Relaxed structures from a DFT study of interstitial O at the asymmetric 77° grain boundary (9 -5 -4 -3)/(-3 8 -5 -7) in hcp Ru

They can include metastable forms and reference structures, such as a clean host or a free molecule. Learned potentials proposed many of the starting structures, and made any amorphous part.

The boundary with its guests taken out again (Ru202), relaxed in r2SCAN:
202
Lattice="8.3278 0 -0.0004 -1.3171 11.0508 -0.0132 1.7967 0.2181 30.1152" pbc="T T T"
Ru 3.395 1.714 0.14
Ru -0.766 6.839 0.151
Ru 6.024 10.28 0.4
Ru 3.179 4.324 0.465
Ru 1.647 7.786 0.692
Ru 7.122 1.825 0.766
Ru 5.583 5.268 0.989
Ru 1.422 10.39 1.055
Ru 1.201 2.765 1.303
Ru 5.367 7.893 1.324
Ru 5.152 0.276 1.586
Ru 0.987 5.38 1.629
Ru 4.939 2.874 1.94
Ru -0.553 8.847 1.89
Ru 3.391 6.329 2.173
Ru 0.554 0.401 2.257
Ru 7.344 3.817 2.498
Ru 3.165 8.956 2.525
Ru 7.107 6.455 2.744
Ru 2.967 1.336 2.82
Ru 5.601 9.899 3.042
Ru 2.73 3.936 3.073
Ru 1.181 7.401 3.334
Ru 6.698 1.447 3.41
Ru 5.123 4.86 3.629
Ru 0.981 10.03 3.712
Ru 4.945 7.492 3.943
Ru 0.775 2.355 3.992
Ru 3.38 10.97 4.248
Ru 0.569 4.961 4.28
Ru 7.338 8.475 4.507
Ru 4.563 2.496 4.652
Ru 2.912 5.984 4.752
Ru 7.204 11.053 4.987
Ru 2.704 8.579 5.119
Ru 6.924 3.437 5.16
Ru 6.711 6.001 5.231
Ru 2.594 0.98 5.524
Ru 5.049 9.519 5.523
Ru 2.346 3.562 5.633
Ru 0.721 7.011 5.903
Ru 6.339 1.055 6.03
Ru 4.768 4.562 6.314
Ru 0.633 9.638 6.337
Ru 4.223 7.093 6.573
Ru 0.498 2.06 6.718
Ru 0.108 4.663 6.985
Ru 3.143 10.585 6.995
Ru 4.365 2.178 7.471
Ru 6.523 6.379 7.527
Ru 5.967 8.919 7.525
Ru 2.521 3.955 7.973
Ru 1.994 6.528 7.955
Ru -0.777 10.833 8.138
Ru -0.061 8.173 8.245
Ru 6.864 1.456 8.421
Ru 6.266 3.992 8.448
Ru 3.69 8.356 8.736
Ru 4.299 5.746 8.768
Ru 2.311 1.569 8.985
Ru 1.65 10.053 8.973
Ru 0.305 3.271 9.256
Ru 8.061 5.833 9.423
Ru 5.412 10.189 9.639
Ru 6.066 7.619 9.74
Ru 4.702 0.851 9.828
Ru 4.091 3.391 9.933
Ru 2.121 5.176 10.247
Ru 1.47 7.746 10.258
Ru 8.455 0.97 10.522
Ru 7.795 9.47 10.522
Ru 6.484 2.711 10.772
Ru 5.842 5.246 10.832
Ru 3.863 7.018 11.092
Ru 3.201 9.602 11.116
Ru 2.537 0.267 11.314
Ru 1.886 2.801 11.365
Ru 8.249 4.56 11.679
Ru 7.604 7.142 11.75
Ru 6.263 0.396 11.998
Ru 5.604 8.901 11.975
Ru 4.297 2.122 12.214
Ru 3.645 4.684 12.303
Ru 1.676 6.434 12.562
Ru 1.014 9.006 12.597
Ru 7.356 10.756 12.832
Ru 8.028 2.239 12.877
Ru 6.056 3.979 13.126
Ru 5.392 6.549 13.179
Ru 3.417 8.302 13.424
Ru 2.759 10.854 13.452
Ru 2.107 1.549 13.698
Ru 1.452 4.098 13.76
Ru 7.801 5.848 14.016
Ru 7.141 8.417 14.069
Ru 5.824 1.66 14.343
Ru 5.169 10.16 14.311
Ru 3.858 3.399 14.591
Ru 3.201 5.967 14.645
Ru 1.222 7.721 14.891
Ru 0.566 10.277 14.935
Ru 8.24 0.956 15.181
Ru 7.584 3.512 15.225
Ru 5.605 5.266 15.471
Ru 4.948 7.834 15.525
Ru 3.637 1.073 15.805
Ru 2.982 9.573 15.773
Ru 1.665 2.816 16.047
Ru 1.005 5.385 16.099
Ru 7.354 7.135 16.356
Ru 6.699 9.683 16.417
Ru 6.047 0.379 16.664
Ru 5.389 2.931 16.691
Ru 3.414 4.684 16.936
Ru 2.75 7.253 16.989
Ru 0.778 8.994 17.238
Ru 1.45 0.477 17.284
Ru 7.792 2.226 17.518
Ru 7.13 4.799 17.553
Ru 5.161 6.549 17.813
Ru 4.51 9.11 17.902
Ru 3.202 2.332 18.14
Ru 2.543 10.837 18.118
Ru 1.202 4.09 18.366
Ru 0.557 6.673 18.437
Ru 6.92 8.432 18.75
Ru 6.269 10.966 18.801
Ru 5.605 1.631 18.999
Ru 4.943 4.215 19.024
Ru 2.964 5.986 19.283
Ru 2.322 8.522 19.344
Ru 1.011 1.763 19.593
Ru 0.351 10.263 19.594
Ru 7.336 3.487 19.857
Ru 6.685 6.057 19.868
Ru 4.715 7.841 20.183
Ru 4.104 10.382 20.287
Ru 2.74 3.613 20.376
Ru 3.394 1.044 20.477
Ru 0.745 5.4 20.693
Ru 8.501 7.961 20.859
Ru 7.156 1.18 21.142
Ru 6.495 9.663 21.13
Ru 4.507 5.487 21.347
Ru 5.116 2.876 21.38
Ru 2.54 7.24 21.668
Ru 1.943 9.777 21.694
Ru 8.867 3.06 21.87
Ru 9.583 0.4 21.978
Ru 6.285 7.278 22.142
Ru 6.813 4.704 22.16
Ru 2.839 2.314 22.59
Ru 2.283 4.853 22.589
Ru 4.441 9.055 22.644
Ru 5.663 0.648 23.121
Ru 8.698 6.57 23.13
Ru 8.308 9.173 23.398
Ru 4.583 4.139 23.543
Ru 8.173 1.595 23.779
Ru 4.038 6.671 23.801
Ru 2.467 10.177 24.085
Ru 8.085 4.222 24.213
Ru 6.46 7.67 24.483
Ru 3.757 1.713 24.593
Ru 6.212 10.252 24.591
Ru 2.095 5.231 24.884
Ru 6.102 2.653 24.996
Ru 1.882 7.796 24.955
Ru 0.285 11.231 25.116
Ru 5.894 5.249 25.364
Ru 4.243 8.736 25.464
Ru 1.468 2.757 25.609
Ru 8.237 6.272 25.836
Ru 5.426 0.262 25.868
Ru 8.031 8.877 26.123
Ru 3.861 3.741 26.173
Ru 7.825 1.203 26.404
Ru 3.683 6.373 26.486
Ru 2.108 9.785 26.706
Ru 7.625 3.832 26.781
Ru 6.076 7.297 27.043
Ru 3.205 1.334 27.074
Ru 5.839 9.896 27.296
Ru 1.699 4.778 27.372
Ru 5.641 2.277 27.591
Ru 1.462 7.416 27.618
Ru 5.415 4.904 27.942
Ru 8.252 10.832 27.858
Ru 9.36 2.386 28.225
Ru 3.867 8.359 28.175
Ru 7.819 5.852 28.486
Ru 3.654 10.957 28.529
Ru 3.439 3.339 28.792
Ru 7.605 8.467 28.812
Ru 7.384 0.842 29.06
Ru 3.223 5.965 29.126
Ru 1.684 9.407 29.349
Ru 7.16 3.446 29.424
Ru 2.782 0.952 29.716
Ru 5.627 6.908 29.651
Ru 9.572 4.393 29.964
Ru 5.411 9.518 29.976
